Relaxed structures from a DFT study of these cases, among others:
- tricarbonyl(trimethylenemethane)ruthenium adsorbed on a full inhibitor layer of ethanol (bound by EtOH → C2H5O* + ½ H2; 5.7 per nm²) on bare Ru(0001)
- the reaction Ru(tmm)(CO)3 → C7H5O3Ru* + H* (by C-H scission; Ru(tmm)(CO)3 = tricarbonyl(trimethylenemethane)ruthenium) at a full inhibitor layer of ethanol (bound by EtOH → C2H5O* + ½ H2; 5.7 per nm²) on bare Ru(0001)
- the reaction Ru(tmm)(CO)3 → Ru(tmm)(CO)2* + CO* (Ru(tmm)(CO)3 = tricarbonyl(trimethylenemethane)ruthenium) at a full inhibitor layer of ethanol (bound by EtOH → C2H5O* + ½ H2; 5.7 per nm²) on bare Ru(0001)
- the reaction [C2H5O]* + Ru(tmm)(CO)3 → [C2H5O]Ru(tmm)(CO)2* + CO (Ru(tmm)(CO)3 = tricarbonyl(trimethylenemethane)ruthenium) at a full inhibitor layer of ethanol (bound by EtOH → C2H5O* + ½ H2; 5.7 per nm²) on bare Ru(0001)
- tricarbonyl(trimethylenemethane)ruthenium adsorbed on a full inhibitor layer of ethanol (bound by EtOH → C2H5O* + ½ H2; 5.7 per nm²), less one molecule per cell, on bare Ru(0001)
- the reaction [C2H5O]* + Ru(tmm)(CO)3 → [C2H5O]Ru(tmm)(CO)2* + CO (Ru(tmm)(CO)3 = tricarbonyl(trimethylenemethane)ruthenium) at a full inhibitor layer of ethanol (bound by EtOH → C2H5O* + ½ H2; 5.7 per nm²), less one molecule per cell, on bare Ru(0001)
- the reaction Ru(tmm)(CO)3 → Ru(tmm)(CO)2* + CO* (Ru(tmm)(CO)3 = tricarbonyl(trimethylenemethane)ruthenium) at a full inhibitor layer of ethanol (bound by EtOH → C2H5O* + ½ H2; 5.7 per nm²), less one molecule per cell, on bare Ru(0001)
- the reaction Ru(tmm)(CO)3 → Ru(tmm)(CO)3* (between the inhibitors; Ru(tmm)(CO)3 = tricarbonyl(trimethylenemethane)ruthenium) at a full inhibitor layer of ethanol (bound by EtOH → C2H5O* + ½ H2; 5.7 per nm²), less one molecule per cell, on bare Ru(0001)

They can include metastable forms and reference structures, such as a clean host or a free molecule. Learned potentials proposed many of the starting structures, and made any amorphous part.

A slab (C23H46O11Ru101), relaxed in r2SCAN+rVV10 with the first 50 atoms held:
181
Lattice="13.485 0 0 -6.7425 11.6784 0 0 0 27.5" pbc="T T F"
Ru 0 1.557 6
Ru 2.697 1.557 6
Ru 5.394 1.557 6
Ru 8.091 1.557 6
Ru 10.788 1.557 6
Ru -1.349 3.893 6
Ru 1.348 3.893 6
Ru 4.045 3.893 6
Ru 6.742 3.893 6
Ru 9.439 3.893 6
Ru -2.697 6.229 6
Ru 0 6.229 6
Ru 2.697 6.229 6
Ru 5.394 6.229 6
Ru 8.091 6.229 6
Ru -4.046 8.564 6
Ru -1.349 8.564 6
Ru 1.348 8.564 6
Ru 4.045 8.564 6
Ru 6.742 8.564 6
Ru -5.394 10.9 6
Ru -2.697 10.9 6
Ru 0 10.9 6
Ru 2.697 10.9 6
Ru 5.394 10.9 6
Ru 1.348 0.779 8.126
Ru 4.045 0.779 8.126
Ru 6.742 0.779 8.126
Ru 9.439 0.779 8.126
Ru 12.136 0.779 8.126
Ru 0 3.114 8.126
Ru 2.697 3.114 8.126
Ru 5.394 3.114 8.126
Ru 8.091 3.114 8.126
Ru 10.788 3.114 8.126
Ru -1.349 5.45 8.126
Ru 1.348 5.45 8.126
Ru 4.045 5.45 8.126
Ru 6.742 5.45 8.126
Ru 9.439 5.45 8.126
Ru -2.697 7.786 8.126
Ru 0 7.786 8.126
Ru 2.697 7.786 8.126
Ru 5.394 7.786 8.126
Ru 8.091 7.786 8.126
Ru -4.046 10.121 8.126
Ru -1.349 10.121 8.126
Ru 1.348 10.121 8.126
Ru 4.045 10.121 8.126
Ru 6.742 10.121 8.126
Ru 5.389 1.545 10.244
Ru 0.015 1.552 10.229
Ru 2.684 1.559 10.242
Ru 8.087 1.571 10.24
Ru 4.039 3.905 10.235
Ru 6.753 3.884 10.245
Ru 9.441 3.891 10.208
Ru 0 6.227 10.227
Ru 5.395 6.224 10.236
Ru -4.031 8.573 10.234
Ru 6.734 8.569 10.234
Ru -0.016 10.891 10.243
Ru 2.705 10.884 10.232
Ru 10.799 1.563 10.259
Ru -1.364 3.895 10.26
Ru 1.36 3.902 10.272
Ru -2.718 6.205 10.292
Ru 2.698 6.224 10.252
Ru 8.099 6.227 10.264
Ru -1.337 8.575 10.277
Ru 1.344 8.566 10.274
Ru 4.05 8.564 10.259
Ru -5.398 10.913 10.251
Ru -2.685 10.901 10.267
Ru 5.379 10.9 10.252
Ru 1.372 0.746 12.338
Ru 9.383 0.741 12.267
Ru 4.053 0.841 12.289
Ru 6.785 0.769 12.281
Ru 12.15 0.823 12.282
Ru -0.022 3.075 12.28
Ru 2.725 3.089 12.313
Ru 5.421 3.122 12.265
Ru 8.139 3.131 12.268
Ru -1.282 5.476 12.301
Ru 1.324 5.463 12.309
Ru 4.048 5.509 12.329
Ru 0.022 7.747 12.302
Ru -2.696 7.791 12.305
Ru 2.715 7.785 12.286
Ru 8.101 7.781 12.292
Ru -4.051 10.136 12.283
Ru 1.34 10.158 12.285
Ru 6.717 10.155 12.276
Ru 10.799 3.108 12.396
Ru 6.687 5.396 12.377
Ru 5.424 7.785 12.364
Ru -1.356 10.12 12.37
Ru 4.015 10.114 12.355
Ru 9.412 5.484 12.49
O 8.097 0.035 13.851
O -1.206 2.27 13.86
O 9.419 3.773 13.871
O 0.003 6.129 13.883
C 9.272 6.995 13.949
C 6.574 8.561 13.95
O 3.759 2.205 13.962
H 5.705 3.316 14.175
C 6.304 4.268 14.211
H -4.552 10.211 14.215
O 1.473 0.51 14.299
O -1.474 10.157 14.33
O 3.871 10.271 14.304
O -3.17 7.507 14.43
O 6.593 9.733 14.373
C 4.187 5.575 14.461
H -3.349 11.473 14.632
H 7.225 3.991 14.715
H 3.559 4.722 14.728
Ru 7.361 6.93 14.657
H -0.876 8.233 14.717
H 4.247 8.321 14.829
C -4.408 11.214 14.768
C 5.555 5.291 14.94
H 3.771 6.46 14.939
H 2.57 8.848 15.016
C -0.776 9.242 15.133
C 3.623 9.177 15.132
H 0.301 9.474 15.117
H 12.615 0.041 15.332
C 8.156 0.164 15.274
C -0.875 2.176 15.258
H 0.206 2.249 15.321
H 10.182 2.563 15.324
C 9.534 3.436 15.265
H 2.048 3.523 15.285
C -0.121 5.898 15.29
H 6.839 1.855 15.361
C 3.811 2.29 15.378
H -0.226 4.818 15.433
H 6.034 0.289 15.496
H 9.065 0.712 15.527
H 8.547 3.13 15.624
H -2.521 4.987 15.612
H -1.044 6.387 15.618
H 4.667 2.918 15.661
H 1.511 10.842 15.703
H 11.068 0.744 15.776
C 6.919 0.854 15.789
H 4.017 1.293 15.777
H -1.319 3.041 15.761
H 1.975 5.899 15.769
C 12.148 0.876 15.851
H 1.202 7.488 15.889
C 2.546 2.861 16
C 10.069 4.582 16.08
C 6.072 5.824 16.127
C 1.065 6.419 16.06
H 9.342 5.391 16.157
C -4.674 10.887 16.225
H 1.845 2.073 16.259
C 7.934 7.616 16.278
H -5.707 10.575 16.366
H -2.308 8.828 16.586
C -1.301 9.245 16.557
C 3.929 9.496 16.585
H -4.011 10.094 16.561
H 6.807 5.243 16.679
H 5.449 6.478 16.728
H 4.992 9.712 16.701
H 2.259 0.094 16.836
H 12.431 0.836 16.908
H 6.951 0.943 16.879
H 2.785 3.437 16.897
H 3.362 10.361 16.936
H -1.327 10.258 16.965
H 10.319 4.237 17.086
H 0.904 6.259 17.129
H -0.657 8.636 17.196
H 3.674 8.64 17.216
O 8.278 7.965 17.324

A slab (C16H40O8Ru100), relaxed in r2SCAN+rVV10 with the first 50 atoms held:
164
Lattice="13.485 0 0 -6.7425 11.6784 0 0 0 25" pbc="T T F"
Ru 0 1.557 6
Ru 2.697 1.557 6
Ru 5.394 1.557 6
Ru 8.091 1.557 6
Ru 10.788 1.557 6
Ru -1.349 3.893 6
Ru 1.348 3.893 6
Ru 4.045 3.893 6
Ru 6.742 3.893 6
Ru 9.439 3.893 6
Ru -2.697 6.229 6
Ru 0 6.229 6
Ru 2.697 6.229 6
Ru 5.394 6.229 6
Ru 8.091 6.229 6
Ru -4.046 8.564 6
Ru -1.349 8.564 6
Ru 1.348 8.564 6
Ru 4.045 8.564 6
Ru 6.742 8.564 6
Ru -5.394 10.9 6
Ru -2.697 10.9 6
Ru 0 10.9 6
Ru 2.697 10.9 6
Ru 5.394 10.9 6
Ru 1.348 0.779 8.126
Ru 4.045 0.779 8.126
Ru 6.742 0.779 8.126
Ru 9.439 0.779 8.126
Ru 12.136 0.779 8.126
Ru 0 3.114 8.126
Ru 2.697 3.114 8.126
Ru 5.394 3.114 8.126
Ru 8.091 3.114 8.126
Ru 10.788 3.114 8.126
Ru -1.349 5.45 8.126
Ru 1.348 5.45 8.126
Ru 4.045 5.45 8.126
Ru 6.742 5.45 8.126
Ru 9.439 5.45 8.126
Ru -2.697 7.786 8.126
Ru 0 7.786 8.126
Ru 2.697 7.786 8.126
Ru 5.394 7.786 8.126
Ru 8.091 7.786 8.126
Ru -4.046 10.121 8.126
Ru -1.349 10.121 8.126
Ru 1.348 10.121 8.126
Ru 4.045 10.121 8.126
Ru 6.742 10.121 8.126
Ru 0.015 1.557 10.228
Ru 2.697 1.56 10.243
Ru 9.431 3.893 10.225
Ru 0.009 6.227 10.217
Ru 8.103 6.241 10.246
Ru -4.065 8.568 10.233
Ru 4.048 8.568 10.242
Ru -0.009 10.899 10.245
Ru 2.713 10.894 10.242
Ru 5.39 1.548 10.254
Ru 8.081 1.575 10.254
Ru 10.783 1.57 10.283
Ru -1.363 3.891 10.259
Ru 1.364 3.903 10.284
Ru 4.044 3.905 10.253
Ru 6.744 3.881 10.257
Ru -2.707 6.209 10.261
Ru 2.702 6.225 10.265
Ru 5.385 6.229 10.256
Ru -1.323 8.578 10.251
Ru 1.344 8.556 10.265
Ru 6.746 8.568 10.266
Ru -5.385 10.889 10.253
Ru -2.691 10.902 10.253
Ru 5.387 10.888 10.282
Ru -2.714 7.757 12.246
Ru 1.315 0.726 12.287
Ru 9.382 0.731 12.299
Ru 4.017 0.842 12.318
Ru 6.767 0.776 12.312
Ru 12.118 0.8 12.278
Ru -0.024 3.085 12.282
Ru 2.734 3.079 12.34
Ru 5.434 3.143 12.282
Ru 8.081 3.139 12.32
Ru 4.059 5.446 12.303
Ru -1.297 5.478 12.288
Ru 1.352 5.466 12.327
Ru 6.71 5.48 12.284
Ru 9.427 5.456 12.31
Ru 0.014 7.753 12.306
Ru 2.761 7.833 12.331
Ru 5.443 7.759 12.291
Ru 8.085 7.761 12.301
Ru -3.985 10.072 12.325
Ru -1.414 10.115 12.335
Ru 4.029 10.053 12.348
Ru 1.309 10.155 12.278
Ru 10.806 3.116 12.42
Ru 6.785 10.151 12.355
O 9.328 3.996 13.847
O -0.023 6.18 13.847
O 8.073 0.002 13.861
O -1.266 2.371 13.863
O 3.32 1.899 14.036
O -6.29 11.551 13.996
O 3.281 8.956 14.071
O -2.677 9.921 14.081
H -2.475 7.789 14.2
H 5.145 2.753 14.592
H 5.19 8.408 14.706
C -2.578 8.734 14.828
C 4.19 2.392 15.038
C 4.136 8.354 15.042
H -4.583 10.911 14.98
H 3.321 4.343 15.116
H 7.788 5.862 15.059
H 3.887 7.29 15.127
H 11.367 0.287 15.224
H 10.136 1.541 15.217
C 9.229 4.271 15.248
H -4.681 8.464 15.163
C -5.531 11.414 15.194
C 12.143 2.277 15.276
H 7.079 4.259 15.308
C -0.054 6.038 15.266
H 0.256 9.758 15.309
C 1.267 11.63 15.281
H -1.634 8.753 15.389
H -0.835 11.147 15.365
H 1.466 0.746 15.54
H 10.069 4.928 15.508
H -0.061 4.965 15.49
H 1.204 7.753 15.548
H 7.897 0.98 15.65
C 11.097 1.257 15.648
H -0.352 1.99 15.645
C 7.907 4.914 15.593
H 2.057 6.208 15.573
H -0.995 6.472 15.626
H 2.218 11.228 15.641
H 4.455 1.552 15.696
H -1.587 3.267 15.681
C -3.755 8.502 15.745
C 0.12 10.759 15.726
H 9.347 3.326 15.788
C 3.534 3.517 15.804
C 1.143 6.716 15.884
H 6.864 9.684 15.861
H 2.59 3.184 16.245
C 7.16 10.666 16.24
H -3.636 7.548 16.267
H 4.218 10.101 16.3
C 3.976 9.042 16.38
H -3.831 9.299 16.485
H 6.259 11.213 16.516
H 4.19 3.88 16.599
H 10.99 1.166 16.733
H 7.853 5.106 16.668
H 2.947 8.946 16.734
H 0.095 10.688 16.817
H 1.079 6.693 16.974
H 4.643 8.592 17.121
H -5.726 10.521 17.142

A slab (C23H46O11Ru101), relaxed in r2SCAN+rVV10 with the first 50 atoms held:
181
Lattice="13.485 0 0 -6.7425 11.6784 0 0 0 27.5" pbc="T T F"
Ru 0 1.557 6
Ru 2.697 1.557 6
Ru 5.394 1.557 6
Ru 8.091 1.557 6
Ru 10.788 1.557 6
Ru -1.349 3.893 6
Ru 1.348 3.893 6
Ru 4.045 3.893 6
Ru 6.742 3.893 6
Ru 9.439 3.893 6
Ru -2.697 6.229 6
Ru 0 6.229 6
Ru 2.697 6.229 6
Ru 5.394 6.229 6
Ru 8.091 6.229 6
Ru -4.046 8.564 6
Ru -1.349 8.564 6
Ru 1.348 8.564 6
Ru 4.045 8.564 6
Ru 6.742 8.564 6
Ru -5.394 10.9 6
Ru -2.697 10.9 6
Ru 0 10.9 6
Ru 2.697 10.9 6
Ru 5.394 10.9 6
Ru 1.348 0.779 8.126
Ru 4.045 0.779 8.126
Ru 6.742 0.779 8.126
Ru 9.439 0.779 8.126
Ru 12.136 0.779 8.126
Ru 0 3.114 8.126
Ru 2.697 3.114 8.126
Ru 5.394 3.114 8.126
Ru 8.091 3.114 8.126
Ru 10.788 3.114 8.126
Ru -1.349 5.45 8.126
Ru 1.348 5.45 8.126
Ru 4.045 5.45 8.126
Ru 6.742 5.45 8.126
Ru 9.439 5.45 8.126
Ru -2.697 7.786 8.126
Ru 0 7.786 8.126
Ru 2.697 7.786 8.126
Ru 5.394 7.786 8.126
Ru 8.091 7.786 8.126
Ru -4.046 10.121 8.126
Ru -1.349 10.121 8.126
Ru 1.348 10.121 8.126
Ru 4.045 10.121 8.126
Ru 6.742 10.121 8.126
Ru 0.014 1.547 10.229
Ru 2.683 1.551 10.238
Ru 8.086 1.571 10.24
Ru 4.044 3.897 10.232
Ru 6.736 3.879 10.248
Ru 9.443 3.886 10.242
Ru -0.001 6.226 10.221
Ru 2.697 6.219 10.247
Ru 5.403 6.234 10.235
Ru 6.746 8.548 10.241
Ru -4.036 8.555 10.248
Ru -1.339 8.572 10.242
Ru -0.013 10.888 10.237
Ru 2.706 10.882 10.232
Ru 5.389 1.546 10.252
Ru 10.798 1.561 10.264
Ru -1.357 3.887 10.253
Ru 1.356 3.897 10.269
Ru -2.712 6.217 10.252
Ru 8.099 6.24 10.274
Ru 1.346 8.563 10.266
Ru 4.049 8.568 10.259
Ru -5.398 10.899 10.252
Ru -2.685 10.891 10.273
Ru 5.38 10.893 10.254
Ru 1.371 0.744 12.334
Ru 9.383 0.734 12.27
Ru 4.048 0.829 12.286
Ru 6.784 0.76 12.277
Ru 12.155 0.806 12.283
Ru -0.027 3.07 12.279
Ru 2.724 3.08 12.3
Ru 5.416 3.121 12.291
Ru 8.123 3.115 12.275
Ru 9.458 5.405 12.333
Ru -1.3 5.493 12.299
Ru 1.319 5.462 12.301
Ru 4.021 5.486 12.299
Ru 0 7.74 12.297
Ru -2.7 7.754 12.31
Ru 2.71 7.781 12.278
Ru -4.053 10.131 12.304
Ru 6.721 10.148 12.274
Ru 1.336 10.153 12.28
Ru 10.803 3.097 12.422
Ru 6.698 5.425 12.361
Ru 5.386 7.763 12.364
Ru -1.354 10.109 12.37
Ru 4.011 10.11 12.357
Ru 8.125 7.748 12.525
O 8.08 0.013 13.842
O 3.816 2.237 13.938
O -1.215 2.276 13.859
O 9.376 3.788 13.863
O 0.006 6.13 13.881
C -3.901 7.846 13.93
C 6.64 8.575 13.911
H 5.814 3.391 14.169
H -4.594 10.283 14.218
O 1.477 0.575 14.302
C 6.233 4.438 14.28
O -1.398 10.214 14.333
O 3.858 10.235 14.301
C 3.947 5.541 14.421
O 6.613 9.749 14.353
H 3.292 4.71 14.68
Ru 6.798 6.838 14.709
H -3.366 11.494 14.679
H 3.499 6.444 14.836
H -1.241 8.232 14.828
C -4.434 11.26 14.791
H 7.14 4.242 14.856
H 4.265 8.301 14.871
C 5.291 5.314 15.008
H 2.56 8.782 14.964
H 0.252 9.157 14.968
O -3.698 7.943 15.099
C 3.599 9.14 15.128
C -0.839 9.206 15.134
H 6.918 1.926 15.249
H 1.945 3.362 15.184
H 12.494 0.039 15.327
C 8.076 0.123 15.267
C -0.932 2.174 15.267
C 9.437 3.549 15.278
C -0.198 5.875 15.275
H 5.974 0.443 15.429
H 0.149 2.214 15.368
C 3.815 2.306 15.362
H -0.339 4.796 15.389
H 10.172 2.764 15.45
H 9.025 0.569 15.572
H 8.47 3.152 15.6
H -2.787 5.244 15.624
H -1.126 6.378 15.563
H 10.952 0.789 15.703
C 6.896 0.943 15.723
H 4.652 2.944 15.669
H 1.294 10.792 15.685
C 12.03 0.885 15.833
H 4.026 1.307 15.752
H -1.368 3.052 15.757
H 8.991 5.57 15.884
H 1.854 5.785 15.93
C 2.519 2.844 15.957
C 9.775 4.816 16.014
H 1.148 7.41 15.968
C 0.948 6.35 16.134
C -4.746 10.912 16.236
H 1.893 2.042 16.34
C 5.642 5.765 16.294
C 7.193 7.671 16.326
H -5.818 10.784 16.367
H -4.252 9.983 16.515
C -1.146 9.433 16.602
C 3.823 9.488 16.589
H 6.91 1.078 16.809
H 2.727 3.549 16.766
H -2.223 9.407 16.767
H 4.872 9.739 16.753
H 2.35 0.027 16.899
H 12.261 0.829 16.901
H 6.372 5.222 16.889
H 4.929 6.36 16.854
H 3.211 10.336 16.9
H -0.76 10.391 16.951
H 9.896 4.619 17.082
H 0.687 6.212 17.187
H -0.69 8.642 17.204
H 3.569 8.631 17.22
O 7.406 8.162 17.348

A slab (C23H46O11Ru101), relaxed in r2SCAN+rVV10 with the first 50 atoms held:
181
Lattice="13.485 0 0 -6.7425 11.6784 0 0 0 27.5" pbc="T T F"
Ru 0 1.557 6
Ru 2.697 1.557 6
Ru 5.394 1.557 6
Ru 8.091 1.557 6
Ru 10.788 1.557 6
Ru -1.349 3.893 6
Ru 1.348 3.893 6
Ru 4.045 3.893 6
Ru 6.742 3.893 6
Ru 9.439 3.893 6
Ru -2.697 6.229 6
Ru 0 6.229 6
Ru 2.697 6.229 6
Ru 5.394 6.229 6
Ru 8.091 6.229 6
Ru -4.046 8.564 6
Ru -1.349 8.564 6
Ru 1.348 8.564 6
Ru 4.045 8.564 6
Ru 6.742 8.564 6
Ru -5.394 10.9 6
Ru -2.697 10.9 6
Ru 0 10.9 6
Ru 2.697 10.9 6
Ru 5.394 10.9 6
Ru 1.348 0.779 8.126
Ru 4.045 0.779 8.126
Ru 6.742 0.779 8.126
Ru 9.439 0.779 8.126
Ru 12.136 0.779 8.126
Ru 0 3.114 8.126
Ru 2.697 3.114 8.126
Ru 5.394 3.114 8.126
Ru 8.091 3.114 8.126
Ru 10.788 3.114 8.126
Ru -1.349 5.45 8.126
Ru 1.348 5.45 8.126
Ru 4.045 5.45 8.126
Ru 6.742 5.45 8.126
Ru 9.439 5.45 8.126
Ru -2.697 7.786 8.126
Ru 0 7.786 8.126
Ru 2.697 7.786 8.126
Ru 5.394 7.786 8.126
Ru 8.091 7.786 8.126
Ru -4.046 10.121 8.126
Ru -1.349 10.121 8.126
Ru 1.348 10.121 8.126
Ru 4.045 10.121 8.126
Ru 6.742 10.121 8.126
Ru 0.01 1.556 10.242
Ru 2.688 1.552 10.234
Ru 8.093 1.559 10.248
Ru 4.049 3.892 10.233
Ru 9.458 3.906 10.243
Ru 0.011 6.227 10.238
Ru 2.71 6.228 10.242
Ru 5.406 6.214 10.21
Ru -1.349 8.568 10.225
Ru 1.349 8.553 10.238
Ru 4.032 8.558 10.228
Ru 6.748 8.553 10.229
Ru -5.384 10.897 10.239
Ru 5.399 1.544 10.256
Ru 10.802 1.556 10.261
Ru -1.349 3.886 10.259
Ru 1.356 3.898 10.277
Ru 6.739 3.898 10.258
Ru -2.707 6.23 10.284
Ru 8.091 6.229 10.274
Ru -4.05 8.558 10.274
Ru -2.69 10.894 10.261
Ru -0.001 10.917 10.282
Ru 2.711 10.91 10.267
Ru 5.387 10.903 10.254
Ru 6.741 10.136 12.249
Ru 1.38 0.716 12.31
Ru 4.079 0.828 12.282
Ru 6.807 0.794 12.338
Ru 9.383 0.782 12.321
Ru 12.158 0.797 12.296
Ru -0.001 3.06 12.287
Ru 2.711 3.066 12.291
Ru 5.418 3.129 12.299
Ru 8.136 3.146 12.252
Ru 4.017 5.45 12.296
Ru 9.465 5.432 12.32
Ru -1.267 5.461 12.331
Ru 1.309 5.469 12.303
Ru -2.653 7.817 12.301
Ru -0.041 7.823 12.261
Ru 2.663 7.821 12.301
Ru 5.378 7.797 12.29
Ru -1.348 10.12 12.308
Ru 1.384 10.075 12.293
Ru 4.063 10.126 12.31
Ru -4.085 10.191 12.33
Ru 10.802 3.117 12.408
Ru 6.676 5.47 12.422
Ru 8.117 7.77 12.502
O -1.332 8.618 13.828
O 3.916 2.131 13.93
O -1.239 2.226 13.887
O 9.449 3.928 13.857
O 8.119 1.024 14.019
O 0.173 5.698 14.036
C 5.25 8.58 14.135
O 1.948 8.656 14.061
O -4.76 11.364 14.056
H 5.866 3.351 14.241
C 8.786 7.993 14.235
C 6.291 4.391 14.304
C 3.956 5.273 14.403
O 4.69 9.615 14.498
H 3.514 4.291 14.573
Ru 6.495 7.249 14.697
H 6.773 11.416 14.733
H 0.466 3.849 14.917
H 7.218 4.26 14.855
H 3.328 6.015 14.881
H 0.728 10.949 14.895
C 5.321 5.272 14.963
H 7.593 9.888 14.972
C -5.752 10.968 15.013
C 8.148 0.102 15.111
C 4.059 1.602 15.249
C 0.525 4.914 15.169
O -4.06 8.235 15.191
H 2.407 11.353 15.17
H 11.559 0.007 15.328
H 3.518 0.656 15.283
C -1.068 1.99 15.286
C 9.569 3.899 15.284
H 3.305 7.753 15.313
C 2.276 8.123 15.335
C -1.218 8.626 15.256
H 5.125 1.384 15.389
H -0.036 1.664 15.438
H 1.575 5.113 15.41
H -3.246 5.926 15.413
H 10.527 3.445 15.529
H 1.618 7.261 15.508
H -0.167 8.454 15.484
H -2.744 10.102 15.536
H -1.113 10.765 15.456
H 10.414 1.32 15.6
H -1.801 7.786 15.637
H 8.781 3.241 15.663
H 8.517 5.743 15.71
C 11.428 0.979 15.804
H -1.183 2.941 15.81
C -1.709 9.931 15.827
C 9.492 5.28 15.875
H 2.533 2.839 16.141
H -1.394 5.124 16.132
C 5.614 5.89 16.197
H 6.863 1.374 16.29
C 3.562 2.526 16.34
C 6.833 8.032 16.339
C 7.772 0.782 16.412
C -0.337 5.255 16.364
C -5.371 11.368 16.422
H 1.555 0.761 16.499
H 4.179 3.417 16.453
C 2.18 9.076 16.51
H 2.94 9.854 16.451
H 1.197 9.538 16.598
H -0.185 6.292 16.669
H 8.564 1.444 16.765
H 6.428 5.501 16.803
H 4.797 6.33 16.758
H -4.478 10.834 16.752
H 11.546 0.858 16.885
H -1.649 9.914 16.919
H 9.677 5.244 16.952
H -6.185 11.104 17.101
H 7.589 0.038 17.191
H -0.081 4.609 17.208
H 3.572 1.983 17.289
H 2.359 8.499 17.422
O 6.991 8.502 17.384

A slab (C16H40O8Ru100), relaxed in r2SCAN+rVV10 with the first 50 atoms held:
164
Lattice="13.485 0 0 -6.7425 11.6784 0 0 0 25" pbc="T T F"
Ru 0 1.557 6
Ru 2.697 1.557 6
Ru 5.394 1.557 6
Ru 8.091 1.557 6
Ru 10.788 1.557 6
Ru -1.349 3.893 6
Ru 1.348 3.893 6
Ru 4.045 3.893 6
Ru 6.742 3.893 6
Ru 9.439 3.893 6
Ru -2.697 6.229 6
Ru 0 6.229 6
Ru 2.697 6.229 6
Ru 5.394 6.229 6
Ru 8.091 6.229 6
Ru -4.046 8.564 6
Ru -1.349 8.564 6
Ru 1.348 8.564 6
Ru 4.045 8.564 6
Ru 6.742 8.564 6
Ru -5.394 10.9 6
Ru -2.697 10.9 6
Ru 0 10.9 6
Ru 2.697 10.9 6
Ru 5.394 10.9 6
Ru 1.348 0.779 8.126
Ru 4.045 0.779 8.126
Ru 6.742 0.779 8.126
Ru 9.439 0.779 8.126
Ru 12.136 0.779 8.126
Ru 0 3.114 8.126
Ru 2.697 3.114 8.126
Ru 5.394 3.114 8.126
Ru 8.091 3.114 8.126
Ru 10.788 3.114 8.126
Ru -1.349 5.45 8.126
Ru 1.348 5.45 8.126
Ru 4.045 5.45 8.126
Ru 6.742 5.45 8.126
Ru 9.439 5.45 8.126
Ru -2.697 7.786 8.126
Ru 0 7.786 8.126
Ru 2.697 7.786 8.126
Ru 5.394 7.786 8.126
Ru 8.091 7.786 8.126
Ru -4.046 10.121 8.126
Ru -1.349 10.121 8.126
Ru 1.348 10.121 8.126
Ru 4.045 10.121 8.126
Ru 6.742 10.121 8.126
Ru 2.684 1.557 10.236
Ru 5.401 1.559 10.241
Ru 8.088 1.559 10.248
Ru 4.05 3.903 10.245
Ru 9.447 3.896 10.231
Ru 0.014 6.226 10.242
Ru -1.347 8.566 10.224
Ru 4.042 8.566 10.235
Ru -5.395 10.9 10.241
Ru 2.725 10.904 10.242
Ru 0.012 1.55 10.252
Ru 10.794 1.558 10.27
Ru -1.361 3.888 10.265
Ru 1.355 3.899 10.292
Ru 6.741 3.886 10.251
Ru -2.707 6.225 10.295
Ru 2.703 6.222 10.255
Ru 5.388 6.22 10.251
Ru 8.102 6.239 10.255
Ru 1.352 8.539 10.252
Ru -4.049 8.56 10.259
Ru 6.752 8.564 10.257
Ru -2.697 10.893 10.265
Ru -0.025 10.919 10.259
Ru 5.384 10.894 10.269
Ru 1.344 10.119 12.232
Ru 1.384 0.711 12.327
Ru 9.377 0.747 12.317
Ru 4.094 0.822 12.275
Ru 6.811 0.788 12.338
Ru 12.145 0.78 12.307
Ru -0.013 3.059 12.29
Ru 2.734 3.104 12.309
Ru 5.365 3.128 12.311
Ru 8.105 3.142 12.275
Ru -1.27 5.451 12.329
Ru 1.323 5.475 12.337
Ru 4.054 5.455 12.295
Ru 6.705 5.472 12.284
Ru 9.426 5.465 12.334
Ru -2.702 7.811 12.317
Ru -0.033 7.798 12.282
Ru 2.742 7.814 12.323
Ru 5.44 7.757 12.286
Ru 8.103 7.765 12.306
Ru -1.363 10.106 12.306
Ru 6.718 10.099 12.279
Ru -4.12 10.156 12.338
Ru 10.79 3.104 12.412
Ru 4.044 10.039 12.365
O 9.282 3.953 13.847
O -1.375 8.56 13.813
O -1.307 2.273 13.869
O 4.127 2.316 13.856
O 0.124 5.723 14.039
O 8.102 0.711 14.056
O 3.294 8.904 14.068
O -4.624 11.384 14.057
H 1.095 10.315 14.381
H 4.995 7.741 14.469
H 6.927 11.154 14.766
C 1.313 11.271 14.925
H 0.501 3.915 14.972
H 6.97 4.682 15.011
C 4.127 8.222 14.987
C -5.518 10.975 15.088
H 11.31 0.168 15.216
C 9 4.012 15.247
C 0.515 4.991 15.193
H 8.147 5.992 15.22
C -1.454 8.446 15.231
H 10.077 1.419 15.326
C 12.092 2.157 15.286
C 4.408 2.279 15.253
H -5.417 9.896 15.253
H 5.492 2.169 15.371
H 1.557 5.256 15.408
H 3.549 7.393 15.42
H -3.574 8.676 15.374
H -2.684 10.201 15.422
H 2.299 11.124 15.375
H 4.338 4.418 15.45
C 7.881 4.982 15.544
H -1.493 7.381 15.456
H -0.743 11.498 15.499
H 8.729 3 15.566
H -0.525 8.854 15.645
H 5.299 9.904 15.607
C 11.067 1.127 15.678
H 3.923 1.387 15.664
H -0.399 1.882 15.653
H -1.645 3.14 15.692
H 2.821 3.593 15.842
H 9.921 4.313 15.76
C -2.671 9.161 15.756
C 3.906 3.532 15.927
C 0.242 11.475 15.971
H -1.41 5.236 16.141
C 4.662 9.142 16.058
H 1.52 1.135 16.169
C 1.515 0.06 16.365
C -0.349 5.311 16.396
H 7.146 0.748 16.483
H 7.669 4.994 16.617
H 3.847 9.635 16.593
H 0.262 10.675 16.714
H 11.041 1.003 16.765
H -0.154 6.317 16.767
H 5.26 8.574 16.775
H -2.688 9.134 16.849
H -4.253 11.461 16.769
H 4.178 3.533 16.986
H -5.989 11.523 17.12
H -0.139 4.603 17.202
